Relaxed structures from a DFT study of these cases:
- a 2-atom W cluster on bare tetragonal W2N(001), of the β-Mo2N type
- a single W adatom on bare tetragonal W2N(001), of the β-Mo2N type
- a 3-atom W cluster on bare tetragonal W2N(001), of the β-Mo2N type
- a 4-atom W cluster on bare tetragonal W2N(001), of the β-Mo2N type
- a 5-atom W cluster on bare tetragonal W2N(001), of the β-Mo2N type
- a 6-atom W cluster on bare tetragonal W2N(001), of the β-Mo2N type

They can include metastable forms and reference structures, such as a clean host or a free molecule. Learned potentials proposed many of the starting structures, and made any amorphous part.

A slab (N32W66, net moment 1 μB), relaxed in PBEsol with the first 48 atoms held:
98
Lattice="12.1025 0 0 0 12.1025 0 0 0 24.8" pbc="T T F"
W 3.026 0 2
W 9.077 0 2
W 0 3.026 2
W 6.051 3.026 2
W 3.026 6.051 2
W 9.077 6.051 2
W 0 9.077 2
W 6.051 9.077 2
N 4.538 1.513 2.143
N 10.59 1.513 2.143
N 1.513 4.538 2.143
N 7.564 4.538 2.143
N 4.538 7.564 2.143
N 10.59 7.564 2.143
N 1.513 10.59 2.143
N 7.564 10.59 2.143
W 0 0 2.286
W 6.051 0 2.286
W 3.026 3.026 2.286
W 9.077 3.026 2.286
W 0 6.051 2.286
W 6.051 6.051 2.286
W 3.026 9.077 2.286
W 9.077 9.077 2.286
W 1.513 1.513 3.96
W 7.564 1.513 3.96
W 4.538 4.538 3.96
W 10.59 4.538 3.96
W 1.513 7.564 3.96
W 7.564 7.564 3.96
W 4.538 10.59 3.96
W 10.59 10.59 3.96
N 3.026 0 4.103
N 9.077 0 4.103
N 0 3.026 4.103
N 6.051 3.026 4.103
N 3.026 6.051 4.103
N 9.077 6.051 4.103
N 0 9.077 4.103
N 6.051 9.077 4.103
W 4.538 1.513 4.246
W 10.59 1.513 4.246
W 1.513 4.538 4.246
W 7.564 4.538 4.246
W 4.538 7.564 4.246
W 10.59 7.564 4.246
W 1.513 10.59 4.246
W 7.564 10.59 4.246
W 6.074 0.007 6.115
N 1.485 1.505 6.069
N 7.57 1.527 6.059
W 3.033 3.049 6.115
W 9.067 3.059 6.107
N 4.553 4.545 6.059
N 10.589 4.541 6.056
W 6.085 6.042 6.107
W 12.098 6.043 6.109
N 1.518 7.547 6.072
N 7.567 7.563 6.056
W 9.069 9.072 6.109
N 4.531 10.562 6.068
N 10.572 10.595 6.071
W 11.997 0.08 6.154
W 3.106 8.971 6.154
W 9.058 0.011 6.321
W 3.098 0.073 6.293
W 0.031 3.029 6.327
W 6.08 3.054 6.316
W 3.037 6.032 6.321
W 9.082 6.057 6.332
W 12.027 9.001 6.3
W 6.054 9.107 6.326
W 1.516 10.593 7.822
W 4.572 1.546 7.966
W 1.496 4.535 7.959
W 7.566 4.54 7.982
W 4.453 7.557 8.05
W 10.588 7.562 7.977
W 7.56 10.573 7.958
W 10.582 1.427 8.051
W 1.639 1.589 8.105
W 7.562 1.56 8.056
W 4.586 4.536 8.056
W 10.583 4.495 8.053
W 1.518 7.532 8.123
W 7.521 7.557 8.053
W 10.558 10.595 8.123
W 4.614 10.716 8.105
N 6.125 0.056 8.348
N 9.079 3.034 8.326
N 3.082 3.1 8.349
N 12.083 6.034 8.305
N 6.061 6.053 8.326
N 9.06 9.058 8.305
N 3.023 7.745 9.429
N 10.771 12.099 9.429
W 2.862 9.651 9.628
W 0.574 11.939 9.628

A slab (N32W66, net moment 0.6 μB), relaxed in r2SCAN+rVV10 with the first 48 atoms held:
98
Lattice="12.1025 0 0 0 12.1025 0 0 0 24.8" pbc="T T F"
W 3.026 0 2
W 9.077 0 2
W 0 3.026 2
W 6.051 3.026 2
W 3.026 6.051 2
W 9.077 6.051 2
W 0 9.077 2
W 6.051 9.077 2
N 4.538 1.513 2.143
N 10.59 1.513 2.143
N 1.513 4.538 2.143
N 7.564 4.538 2.143
N 4.538 7.564 2.143
N 10.59 7.564 2.143
N 1.513 10.59 2.143
N 7.564 10.59 2.143
W 0 0 2.286
W 6.051 0 2.286
W 3.026 3.026 2.286
W 9.077 3.026 2.286
W 0 6.051 2.286
W 6.051 6.051 2.286
W 3.026 9.077 2.286
W 9.077 9.077 2.286
W 1.513 1.513 3.96
W 7.564 1.513 3.96
W 4.538 4.538 3.96
W 10.59 4.538 3.96
W 1.513 7.564 3.96
W 7.564 7.564 3.96
W 4.538 10.59 3.96
W 10.59 10.59 3.96
N 3.026 0 4.103
N 9.077 0 4.103
N 0 3.026 4.103
N 6.051 3.026 4.103
N 3.026 6.051 4.103
N 9.077 6.051 4.103
N 0 9.077 4.103
N 6.051 9.077 4.103
W 4.538 1.513 4.246
W 10.59 1.513 4.246
W 1.513 4.538 4.246
W 7.564 4.538 4.246
W 4.538 7.564 4.246
W 10.59 7.564 4.246
W 1.513 10.59 4.246
W 7.564 10.59 4.246
W 3.044 9.075 5.966
W 12.034 0.006 6.079
N 1.502 1.498 6.06
N 7.551 1.51 6.073
W 3.047 3.016 6.123
W 9.048 3.031 6.108
N 4.548 4.525 6.063
N 10.583 4.541 6.07
W 6.078 6.04 6.102
W 12.058 6.057 6.126
N 7.563 7.568 6.057
W 9.08 9.111 6.094
N 4.538 10.589 6.083
N 10.59 10.572 6.053
N 1.536 7.599 6.154
W 6.067 12.094 6.155
W 9.078 0.029 6.345
W 3.133 0.093 6.304
W 12.041 2.958 6.306
W 6.076 3.066 6.35
W 9.021 5.998 6.337
W 3.049 6.058 6.32
W 6.114 9.145 6.322
W 12.083 9.024 6.423
W 1.502 4.386 7.941
W 4.526 1.529 7.982
W 10.585 1.541 7.987
W 7.551 4.562 7.999
W 4.471 7.594 8.018
N 3.211 9.348 7.982
W 7.584 10.581 7.999
W 1.562 1.485 8.059
W 7.603 1.538 8.074
W 10.544 4.444 8.068
W 4.507 4.619 8.063
W 7.525 7.559 8.063
W 10.56 7.596 8.076
W 1.565 10.649 8.088
W 10.682 10.569 8.131
W 4.736 10.764 8.117
N 12.056 0.111 8.247
W 1.388 7.084 8.217
N 6.048 6.062 8.341
N 9.033 9.098 8.258
N 6.172 0.132 8.442
N 3.073 3.021 8.358
N 9.031 3.03 8.382
N 11.96 5.804 8.398
W 0.202 9.088 9.534
W 2.656 8.601 9.74

A slab (N32W66, net moment 1 μB), relaxed in RPBE with the first 48 atoms held:
98
Lattice="12.1025 0 0 0 12.1025 0 0 0 24.8" pbc="T T F"
W 3.026 0 2
W 9.077 0 2
W 0 3.026 2
W 6.051 3.026 2
W 3.026 6.051 2
W 9.077 6.051 2
W 0 9.077 2
W 6.051 9.077 2
N 4.538 1.513 2.143
N 10.59 1.513 2.143
N 1.513 4.538 2.143
N 7.564 4.538 2.143
N 4.538 7.564 2.143
N 10.59 7.564 2.143
N 1.513 10.59 2.143
N 7.564 10.59 2.143
W 0 0 2.286
W 6.051 0 2.286
W 3.026 3.026 2.286
W 9.077 3.026 2.286
W 0 6.051 2.286
W 6.051 6.051 2.286
W 3.026 9.077 2.286
W 9.077 9.077 2.286
W 1.513 1.513 3.96
W 7.564 1.513 3.96
W 4.538 4.538 3.96
W 10.59 4.538 3.96
W 1.513 7.564 3.96
W 7.564 7.564 3.96
W 4.538 10.59 3.96
W 10.59 10.59 3.96
N 3.026 0 4.103
N 9.077 0 4.103
N 0 3.026 4.103
N 6.051 3.026 4.103
N 3.026 6.051 4.103
N 9.077 6.051 4.103
N 0 9.077 4.103
N 6.051 9.077 4.103
W 4.538 1.513 4.246
W 10.59 1.513 4.246
W 1.513 4.538 4.246
W 7.564 4.538 4.246
W 4.538 7.564 4.246
W 10.59 7.564 4.246
W 1.513 10.59 4.246
W 7.564 10.59 4.246
N 1.507 1.507 6.116
N 7.557 1.51 6.129
N 4.548 4.534 6.122
N 10.579 4.536 6.128
N 7.569 7.572 6.117
W 3.038 9.074 6.061
N 4.544 10.589 6.14
N 10.604 10.569 6.114
W 3.032 3.027 6.197
W 9.052 3.03 6.179
W 12.072 6.047 6.191
W 6.062 6.053 6.18
N 1.523 7.577 6.193
W 9.093 9.105 6.195
W 6.065 12.097 6.218
W 12.047 12.1 6.169
W 9.081 0.024 6.416
W 3.107 0.071 6.366
W 12.066 2.983 6.379
W 6.067 3.054 6.415
W 9.032 6.013 6.403
W 3.042 6.053 6.397
W 6.098 9.126 6.391
W 12.095 9.033 6.503
W 1.553 1.483 8.147
W 4.528 1.527 8.084
W 10.581 1.544 8.089
W 1.504 4.422 8.063
W 7.557 4.559 8.098
W 4.472 7.6 8.139
N 3.186 9.307 8.11
W 7.578 10.592 8.103
W 7.593 1.529 8.168
W 10.546 4.464 8.161
W 4.521 4.591 8.156
W 7.525 7.555 8.156
W 10.572 7.591 8.194
W 10.66 10.569 8.237
W 1.57 10.651 8.216
W 4.706 10.743 8.209
W 1.379 7.173 8.313
N 12.055 0.106 8.395
N 9.021 9.094 8.414
N 3.057 3.016 8.486
N 9.035 3.032 8.513
N 11.985 5.841 8.51
N 6.044 6.054 8.481
N 6.146 0.114 8.575
W 0.183 9.117 9.758
W 2.639 8.651 9.94

A slab (N32W67), relaxed in PBEsol with the first 48 atoms held:
99
Lattice="12.1025 0 0 0 12.1025 0 0 0 24.8" pbc="T T F"
W 3.026 0 2
W 9.077 0 2
W 0 3.026 2
W 6.051 3.026 2
W 3.026 6.051 2
W 9.077 6.051 2
W 0 9.077 2
W 6.051 9.077 2
N 4.538 1.513 2.143
N 10.59 1.513 2.143
N 1.513 4.538 2.143
N 7.564 4.538 2.143
N 4.538 7.564 2.143
N 10.59 7.564 2.143
N 1.513 10.59 2.143
N 7.564 10.59 2.143
W 0 0 2.286
W 6.051 0 2.286
W 3.026 3.026 2.286
W 9.077 3.026 2.286
W 0 6.051 2.286
W 6.051 6.051 2.286
W 3.026 9.077 2.286
W 9.077 9.077 2.286
W 1.513 1.513 3.96
W 7.564 1.513 3.96
W 4.538 4.538 3.96
W 10.59 4.538 3.96
W 1.513 7.564 3.96
W 7.564 7.564 3.96
W 4.538 10.59 3.96
W 10.59 10.59 3.96
N 3.026 0 4.103
N 9.077 0 4.103
N 0 3.026 4.103
N 6.051 3.026 4.103
N 3.026 6.051 4.103
N 9.077 6.051 4.103
N 0 9.077 4.103
N 6.051 9.077 4.103
W 4.538 1.513 4.246
W 10.59 1.513 4.246
W 1.513 4.538 4.246
W 7.564 4.538 4.246
W 4.538 7.564 4.246
W 10.59 7.564 4.246
W 1.513 10.59 4.246
W 7.564 10.59 4.246
W 9.074 3.022 5.96
N 4.541 4.536 6.048
N 10.587 10.592 6.047
N 1.52 1.506 6.055
N 7.554 1.503 6.072
W 3.023 2.99 6.115
N 10.584 4.532 6.123
W 0.042 6.093 6.085
W 6.019 6.106 6.088
N 1.524 7.575 6.058
N 7.558 7.571 6.055
W 3.033 9.084 6.107
W 9.041 9.075 6.114
N 4.539 10.59 6.058
W 0.054 12.071 6.088
W 6.043 12.094 6.147
W 5.967 2.928 6.286
W 0.027 3.035 6.344
W 3.058 6.069 6.303
W 9.087 6.079 6.342
W 0.018 9.109 6.303
W 6.029 9.074 6.324
W 8.979 12.019 6.286
W 3.023 12.08 6.324
N 8.901 2.849 7.947
W 4.531 1.509 7.998
W 10.557 1.466 8.021
W 4.555 4.527 8.041
W 7.52 4.507 8.02
W 1.597 7.649 8.05
W 4.518 7.557 7.977
W 1.506 10.569 7.977
W 7.56 10.582 7.998
W 10.579 10.607 8.041
W 7.424 1.373 8.113
W 1.43 1.525 8.105
W 1.591 4.491 8.064
W 7.576 7.48 8.104
W 10.541 7.643 8.063
W 4.522 10.573 8.055
W 10.913 4.864 8.154
N 3.076 2.976 8.289
N 5.963 6.081 8.264
N 0.201 6.253 8.285
N 9.027 9.128 8.288
N 0.031 12.014 8.264
N 3.063 9.115 8.359
N 5.961 12.012 8.417
W 11.825 3.014 9.582
W 9.063 5.77 9.585
W 9.29 3.234 9.838

A slab (N32W67), relaxed in PBEsol with the first 48 atoms held:
99
Lattice="12.1025 0 0 0 12.1025 0 0 0 24.8" pbc="T T F"
W 3.026 0 2
W 9.077 0 2
W 0 3.026 2
W 6.051 3.026 2
W 3.026 6.051 2
W 9.077 6.051 2
W 0 9.077 2
W 6.051 9.077 2
N 4.538 1.513 2.143
N 10.59 1.513 2.143
N 1.513 4.538 2.143
N 7.564 4.538 2.143
N 4.538 7.564 2.143
N 10.59 7.564 2.143
N 1.513 10.59 2.143
N 7.564 10.59 2.143
W 0 0 2.286
W 6.051 0 2.286
W 3.026 3.026 2.286
W 9.077 3.026 2.286
W 0 6.051 2.286
W 6.051 6.051 2.286
W 3.026 9.077 2.286
W 9.077 9.077 2.286
W 1.513 1.513 3.96
W 7.564 1.513 3.96
W 4.538 4.538 3.96
W 10.59 4.538 3.96
W 1.513 7.564 3.96
W 7.564 7.564 3.96
W 4.538 10.59 3.96
W 10.59 10.59 3.96
N 3.026 0 4.103
N 9.077 0 4.103
N 0 3.026 4.103
N 6.051 3.026 4.103
N 3.026 6.051 4.103
N 9.077 6.051 4.103
N 0 9.077 4.103
N 6.051 9.077 4.103
W 4.538 1.513 4.246
W 10.59 1.513 4.246
W 1.513 4.538 4.246
W 7.564 4.538 4.246
W 4.538 7.564 4.246
W 10.59 7.564 4.246
W 1.513 10.59 4.246
W 7.564 10.59 4.246
W 12.089 0.014 6.036
W 3.095 9.008 5.982
N 1.507 1.524 6.082
N 7.556 1.522 6.061
W 3.021 3.037 6.127
W 9.035 3.068 6.112
N 4.541 4.538 6.062
N 10.581 4.546 6.061
W 6.066 6.036 6.121
W 0.007 6.052 6.145
N 1.515 7.559 6.062
N 7.565 7.562 6.061
W 9.065 9.082 6.127
N 4.544 10.588 6.062
N 10.579 10.596 6.081
W 6.051 12.096 6.145
W 3.125 0.109 6.284
W 0.009 3.053 6.322
W 6.063 3.05 6.324
W 3.011 6.036 6.316
W 9.053 6.04 6.324
W 11.994 8.977 6.284
W 6.066 9.092 6.316
W 9.05 12.093 6.322
W 4.553 7.549 7.947
N 11.937 0.165 8.041
W 10.498 1.605 7.972
W 1.506 4.562 7.997
W 7.543 4.559 7.987
W 1.648 10.455 7.985
W 7.54 10.597 7.997
W 4.492 1.479 8.072
W 7.582 1.525 8.055
W 10.578 4.521 8.055
W 4.539 4.579 8.059
W 1.405 7.555 8.111
W 7.523 7.564 8.058
W 10.623 7.611 8.072
N 3.116 8.986 8.071
W 4.548 10.698 8.111
W 1.682 1.539 8.159
W 10.563 10.421 8.159
N 6.103 0.032 8.339
N 3.058 3.119 8.317
N 12.07 6 8.339
N 8.984 9.045 8.317
N 9.001 3.102 8.36
N 6.058 6.044 8.35
W 0.214 9.486 9.781
W 2.617 11.888 9.781
W 0.16 11.943 9.955

A slab (N32W67, net moment 0.7 μB), relaxed in PBEsol with the first 48 atoms held:
99
Lattice="12.1025 0 0 0 12.1025 0 0 0 24.8" pbc="T T F"
W 3.026 0 2
W 9.077 0 2
W 0 3.026 2
W 6.051 3.026 2
W 3.026 6.051 2
W 9.077 6.051 2
W 0 9.077 2
W 6.051 9.077 2
N 4.538 1.513 2.143
N 10.59 1.513 2.143
N 1.513 4.538 2.143
N 7.564 4.538 2.143
N 4.538 7.564 2.143
N 10.59 7.564 2.143
N 1.513 10.59 2.143
N 7.564 10.59 2.143
W 0 0 2.286
W 6.051 0 2.286
W 3.026 3.026 2.286
W 9.077 3.026 2.286
W 0 6.051 2.286
W 6.051 6.051 2.286
W 3.026 9.077 2.286
W 9.077 9.077 2.286
W 1.513 1.513 3.96
W 7.564 1.513 3.96
W 4.538 4.538 3.96
W 10.59 4.538 3.96
W 1.513 7.564 3.96
W 7.564 7.564 3.96
W 4.538 10.59 3.96
W 10.59 10.59 3.96
N 3.026 0 4.103
N 9.077 0 4.103
N 0 3.026 4.103
N 6.051 3.026 4.103
N 3.026 6.051 4.103
N 9.077 6.051 4.103
N 0 9.077 4.103
N 6.051 9.077 4.103
W 4.538 1.513 4.246
W 10.59 1.513 4.246
W 1.513 4.538 4.246
W 7.564 4.538 4.246
W 4.538 7.564 4.246
W 10.59 7.564 4.246
W 1.513 10.59 4.246
W 7.564 10.59 4.246
N 7.571 1.509 6.049
N 1.509 7.571 6.049
W 12.1 12.1 5.958
N 1.504 1.504 6.125
W 3.067 3.067 6.082
W 9.051 3.078 6.084
N 4.549 4.549 6.059
N 10.585 4.546 6.055
W 6.056 6.056 6.099
W 12.06 6.05 6.115
N 7.564 7.564 6.058
W 3.078 9.051 6.084
W 9.069 9.069 6.147
N 4.546 10.585 6.055
N 10.581 10.581 6.075
W 6.05 12.06 6.115
W 3.049 0.006 6.349
W 0.006 3.049 6.349
W 6.083 3.044 6.304
W 3.044 6.083 6.304
W 9.055 6.05 6.326
W 12.003 8.992 6.288
W 6.05 9.055 6.326
W 8.991 12.003 6.288
N 11.924 11.924 7.948
W 7.572 1.504 8.041
W 10.548 1.474 8.019
W 7.543 4.529 7.972
W 4.622 4.622 8.049
W 4.528 7.543 7.972
W 1.504 7.572 8.041
W 10.588 7.559 7.999
W 1.474 10.548 8.019
W 7.558 10.588 7.999
W 4.619 1.466 8.059
W 10.6 4.459 8.106
W 1.466 4.619 8.059
W 7.548 7.548 8.053
W 10.447 10.447 8.115
W 4.459 10.6 8.106
W 1.841 1.841 8.154
N 8.987 3.055 8.26
N 3.229 3.229 8.287
N 12.051 6.103 8.292
N 3.055 8.988 8.26
N 6.102 12.051 8.292
N 6.089 6.089 8.353
N 8.984 8.984 8.419
W 12.087 2.752 9.576
W 2.752 12.087 9.576
W 0.22 0.219 9.84

A slab (N32W67), relaxed in PBEsol with the first 48 atoms held:
99
Lattice="12.1025 0 0 0 12.1025 0 0 0 24.8" pbc="T T F"
W 3.026 0 2
W 9.077 0 2
W 0 3.026 2
W 6.051 3.026 2
W 3.026 6.051 2
W 9.077 6.051 2
W 0 9.077 2
W 6.051 9.077 2
N 4.538 1.513 2.143
N 10.59 1.513 2.143
N 1.513 4.538 2.143
N 7.564 4.538 2.143
N 4.538 7.564 2.143
N 10.59 7.564 2.143
N 1.513 10.59 2.143
N 7.564 10.59 2.143
W 0 0 2.286
W 6.051 0 2.286
W 3.026 3.026 2.286
W 9.077 3.026 2.286
W 0 6.051 2.286
W 6.051 6.051 2.286
W 3.026 9.077 2.286
W 9.077 9.077 2.286
W 1.513 1.513 3.96
W 7.564 1.513 3.96
W 4.538 4.538 3.96
W 10.59 4.538 3.96
W 1.513 7.564 3.96
W 7.564 7.564 3.96
W 4.538 10.59 3.96
W 10.59 10.59 3.96
N 3.026 0 4.103
N 9.077 0 4.103
N 0 3.026 4.103
N 6.051 3.026 4.103
N 3.026 6.051 4.103
N 9.077 6.051 4.103
N 0 9.077 4.103
N 6.051 9.077 4.103
W 4.538 1.513 4.246
W 10.59 1.513 4.246
W 1.513 4.538 4.246
W 7.564 4.538 4.246
W 4.538 7.564 4.246
W 10.59 7.564 4.246
W 1.513 10.59 4.246
W 7.564 10.59 4.246
W 6.061 -0.001 6.117
N 1.502 1.522 6.073
N 7.558 1.521 6.054
W 3.025 3.035 6.117
W 9.057 3.039 6.103
N 4.548 4.53 6.054
N 10.586 4.537 6.055
W 0.022 6.034 6.1
W 6.064 6.031 6.104
N 1.541 7.551 6.05
N 7.563 7.559 6.055
W 9.06 9.097 6.099
N 4.549 10.578 6.073
N 10.578 10.617 6.05
W 12.003 0.092 6.151
W 3.118 8.978 6.152
W 3.117 0.091 6.291
W 6.054 3.028 6.334
W 0.004 3.053 6.323
W 3.004 6.022 6.316
W 9.055 6.029 6.319
W 12.051 9.024 6.255
W 6.079 9.08 6.322
W 9.048 12.08 6.316
W 1.52 10.596 7.795
W 4.536 1.508 7.978
W 7.625 1.508 8.048
W 7.564 4.538 7.974
W 1.529 4.554 7.976
W 4.533 4.6 8.048
W 10.569 7.542 8.05
W 7.582 10.605 7.976
W 10.707 1.516 8.081
W 1.536 1.56 8.117
W 10.522 4.531 8.051
W 1.378 7.543 8.116
W 7.558 7.496 8.05
W 4.543 7.68 8.081
W 10.57 10.454 8.115
W 4.587 10.612 8.117
N 6.083 0.035 8.326
N 9.065 3.018 8.334
N 3.063 3.054 8.326
N 12.065 5.942 8.289
N 6.045 6.039 8.334
N 8.97 9.038 8.289
N 0.001 1.345 9.439
N 4.372 9.078 9.439
W 2.44 9.318 9.689
W 0.241 11.516 9.688
W 12.006 8.977 9.859

A slab (N32W67, net moment 1.1 μB), relaxed in r2SCAN+rVV10 with the first 48 atoms held:
99
Lattice="12.1025 0 0 0 12.1025 0 0 0 24.8" pbc="T T F"
W 3.026 0 2
W 9.077 0 2
W 0 3.026 2
W 6.051 3.026 2
W 3.026 6.051 2
W 9.077 6.051 2
W 0 9.077 2
W 6.051 9.077 2
N 4.538 1.513 2.143
N 10.59 1.513 2.143
N 1.513 4.538 2.143
N 7.564 4.538 2.143
N 4.538 7.564 2.143
N 10.59 7.564 2.143
N 1.513 10.59 2.143
N 7.564 10.59 2.143
W 0 0 2.286
W 6.051 0 2.286
W 3.026 3.026 2.286
W 9.077 3.026 2.286
W 0 6.051 2.286
W 6.051 6.051 2.286
W 3.026 9.077 2.286
W 9.077 9.077 2.286
W 1.513 1.513 3.96
W 7.564 1.513 3.96
W 4.538 4.538 3.96
W 10.59 4.538 3.96
W 1.513 7.564 3.96
W 7.564 7.564 3.96
W 4.538 10.59 3.96
W 10.59 10.59 3.96
N 3.026 0 4.103
N 9.077 0 4.103
N 0 3.026 4.103
N 6.051 3.026 4.103
N 3.026 6.051 4.103
N 9.077 6.051 4.103
N 0 9.077 4.103
N 6.051 9.077 4.103
W 4.538 1.513 4.246
W 10.59 1.513 4.246
W 1.513 4.538 4.246
W 7.564 4.538 4.246
W 4.538 7.564 4.246
W 10.59 7.564 4.246
W 1.513 10.59 4.246
W 7.564 10.59 4.246
W 12.099 12.099 5.938
W 9.038 3.087 6.042
W 3.087 9.039 6.043
N 7.568 1.512 6.051
W 3.056 3.056 6.093
N 4.543 4.543 6.066
N 10.578 4.544 6.062
W 12.059 6.044 6.128
W 6.058 6.058 6.105
N 1.512 7.568 6.051
N 7.567 7.568 6.064
W 9.072 9.073 6.149
N 4.544 10.579 6.062
N 10.586 10.587 6.078
W 6.044 12.059 6.128
N 1.494 1.494 6.15
W 6.094 3.06 6.317
W 3.06 6.094 6.317
W 9.052 6.053 6.346
W 11.988 8.975 6.303
W 6.053 9.052 6.346
W 8.975 11.988 6.303
W 3.059 0.018 6.358
W 0.018 3.059 6.356
N 11.915 11.915 7.929
W 10.564 1.523 8.025
W 7.558 4.519 7.975
W 4.519 7.558 7.975
W 10.589 7.571 8.009
W 1.521 10.563 8.024
W 7.57 10.589 8.009
W 4.619 1.485 8.06
W 7.561 1.479 8.05
W 10.657 4.478 8.12
W 1.485 4.621 8.059
W 4.628 4.627 8.06
W 7.54 7.54 8.067
W 1.48 7.561 8.05
W 10.441 10.441 8.135
W 4.477 10.656 8.12
W 1.834 1.838 8.19
N 8.997 3.057 8.21
N 3.057 8.996 8.211
N 3.229 3.231 8.316
N 12.05 6.107 8.343
N 6.106 12.051 8.343
N 6.089 6.089 8.383
N 8.969 8.97 8.454
W 2.72 12.057 9.646
W 12.055 2.718 9.651
W 0.19 0.189 9.84

A slab (N32W67, net moment 1.3 μB), relaxed in RPBE with the first 48 atoms held:
99
Lattice="12.1025 0 0 0 12.1025 0 0 0 24.8" pbc="T T F"
W 3.026 0 2
W 9.077 0 2
W 0 3.026 2
W 6.051 3.026 2
W 3.026 6.051 2
W 9.077 6.051 2
W 0 9.077 2
W 6.051 9.077 2
N 4.538 1.513 2.143
N 10.59 1.513 2.143
N 1.513 4.538 2.143
N 7.564 4.538 2.143
N 4.538 7.564 2.143
N 10.59 7.564 2.143
N 1.513 10.59 2.143
N 7.564 10.59 2.143
W 0 0 2.286
W 6.051 0 2.286
W 3.026 3.026 2.286
W 9.077 3.026 2.286
W 0 6.051 2.286
W 6.051 6.051 2.286
W 3.026 9.077 2.286
W 9.077 9.077 2.286
W 1.513 1.513 3.96
W 7.564 1.513 3.96
W 4.538 4.538 3.96
W 10.59 4.538 3.96
W 1.513 7.564 3.96
W 7.564 7.564 3.96
W 4.538 10.59 3.96
W 10.59 10.59 3.96
N 3.026 0 4.103
N 9.077 0 4.103
N 0 3.026 4.103
N 6.051 3.026 4.103
N 3.026 6.051 4.103
N 9.077 6.051 4.103
N 0 9.077 4.103
N 6.051 9.077 4.103
W 4.538 1.513 4.246
W 10.59 1.513 4.246
W 1.513 4.538 4.246
W 7.564 4.538 4.246
W 4.538 7.564 4.246
W 10.59 7.564 4.246
W 1.513 10.59 4.246
W 7.564 10.59 4.246
W 12.1 12.1 6.028
N 7.564 1.508 6.11
N 4.547 4.547 6.118
N 10.58 4.544 6.123
N 1.508 7.564 6.11
N 7.567 7.567 6.122
N 4.544 10.58 6.123
N 10.589 10.589 6.139
N 1.51 1.51 6.166
W 3.049 3.049 6.16
W 9.051 3.074 6.153
W 12.069 6.041 6.202
W 6.056 6.056 6.175
W 3.073 9.051 6.153
W 9.072 9.072 6.216
W 6.041 12.069 6.202
W 3.06 0.018 6.398
W 6.079 3.045 6.387
W 0.018 3.06 6.398
W 9.056 6.048 6.416
W 3.045 6.079 6.387
W 12.014 9 6.375
W 6.048 9.056 6.416
W 9 12.013 6.375
W 7.565 1.495 8.142
W 7.542 4.53 8.083
W 4.53 7.542 8.083
W 1.495 7.565 8.142
W 10.587 7.563 8.107
W 7.563 10.587 8.107
N 11.947 11.947 8.069
W 4.576 1.46 8.166
W 10.595 1.525 8.156
W 10.636 4.449 8.221
W 1.46 4.576 8.166
W 4.598 4.598 8.15
W 7.544 7.544 8.163
W 10.451 10.451 8.235
W 1.525 10.595 8.156
W 4.448 10.636 8.221
W 1.756 1.756 8.276
N 8.99 3.055 8.388
N 3.174 3.174 8.402
N 3.055 8.99 8.388
N 6.072 6.072 8.516
N 12.057 6.103 8.459
N 6.103 12.057 8.458
N 8.983 8.983 8.59
W 12.079 2.695 9.872
W 2.695 12.079 9.872
W 0.159 0.159 10.046

A slab (N32W68), relaxed in PBEsol with the first 48 atoms held:
100
Lattice="12.1025 0 0 0 12.1025 0 0 0 24.8" pbc="T T F"
W 3.026 0 2
W 9.077 0 2
W 0 3.026 2
W 6.051 3.026 2
W 3.026 6.051 2
W 9.077 6.051 2
W 0 9.077 2
W 6.051 9.077 2
N 4.538 1.513 2.143
N 10.59 1.513 2.143
N 1.513 4.538 2.143
N 7.564 4.538 2.143
N 4.538 7.564 2.143
N 10.59 7.564 2.143
N 1.513 10.59 2.143
N 7.564 10.59 2.143
W 0 0 2.286
W 6.051 0 2.286
W 3.026 3.026 2.286
W 9.077 3.026 2.286
W 0 6.051 2.286
W 6.051 6.051 2.286
W 3.026 9.077 2.286
W 9.077 9.077 2.286
W 1.513 1.513 3.96
W 7.564 1.513 3.96
W 4.538 4.538 3.96
W 10.59 4.538 3.96
W 1.513 7.564 3.96
W 7.564 7.564 3.96
W 4.538 10.59 3.96
W 10.59 10.59 3.96
N 3.026 0 4.103
N 9.077 0 4.103
N 0 3.026 4.103
N 6.051 3.026 4.103
N 3.026 6.051 4.103
N 9.077 6.051 4.103
N 0 9.077 4.103
N 6.051 9.077 4.103
W 4.538 1.513 4.246
W 10.59 1.513 4.246
W 1.513 4.538 4.246
W 7.564 4.538 4.246
W 4.538 7.564 4.246
W 10.59 7.564 4.246
W 1.513 10.59 4.246
W 7.564 10.59 4.246
W 12.053 0.034 5.905
W 3.06 9.027 5.904
W 6.073 0.015 6.134
N 1.524 1.523 6.086
N 7.571 1.526 6.058
W 3.04 3.047 6.133
W 9.055 3.043 6.099
N 4.552 4.545 6.058
N 10.587 4.537 6.057
W 6.07 6.029 6.099
W 12.078 6.027 6.108
N 1.518 7.581 6.105
N 7.563 7.561 6.057
W 9.053 9.053 6.107
N 4.549 10.601 6.086
N 10.607 10.594 6.104
W 3.181 0.156 6.233
W 0.04 3.03 6.308
W 6.096 3.07 6.331
W 9.018 5.992 6.324
W 3.014 6.057 6.322
W 6.057 9.119 6.307
W 9.083 12.092 6.322
W 11.973 8.947 6.385
N 0.128 0.15 7.917
N 3.179 9.209 7.915
W 1.646 10.721 7.883
W 10.607 1.495 8.016
W 1.513 4.478 7.991
W 7.559 4.534 8
W 4.519 7.582 8.016
W 7.505 10.59 7.991
W 4.513 1.489 8.063
W 7.638 1.527 8.053
W 10.596 4.437 8.051
W 4.551 4.613 8.054
W 10.563 7.539 8.08
W 7.463 7.572 8.051
W 1.729 1.507 8.16
W 1.374 7.316 8.169
W 10.347 10.453 8.167
W 4.536 10.807 8.159
N 9.064 3.036 8.343
N 3.112 3.133 8.35
N 12.022 5.903 8.329
N 6.062 6.039 8.342
N 8.93 8.999 8.327
N 6.16 0.088 8.351
W 0.153 9.229 9.531
W 2.641 9.021 9.807
W 12.053 11.716 9.812
W 2.626 11.703 9.91
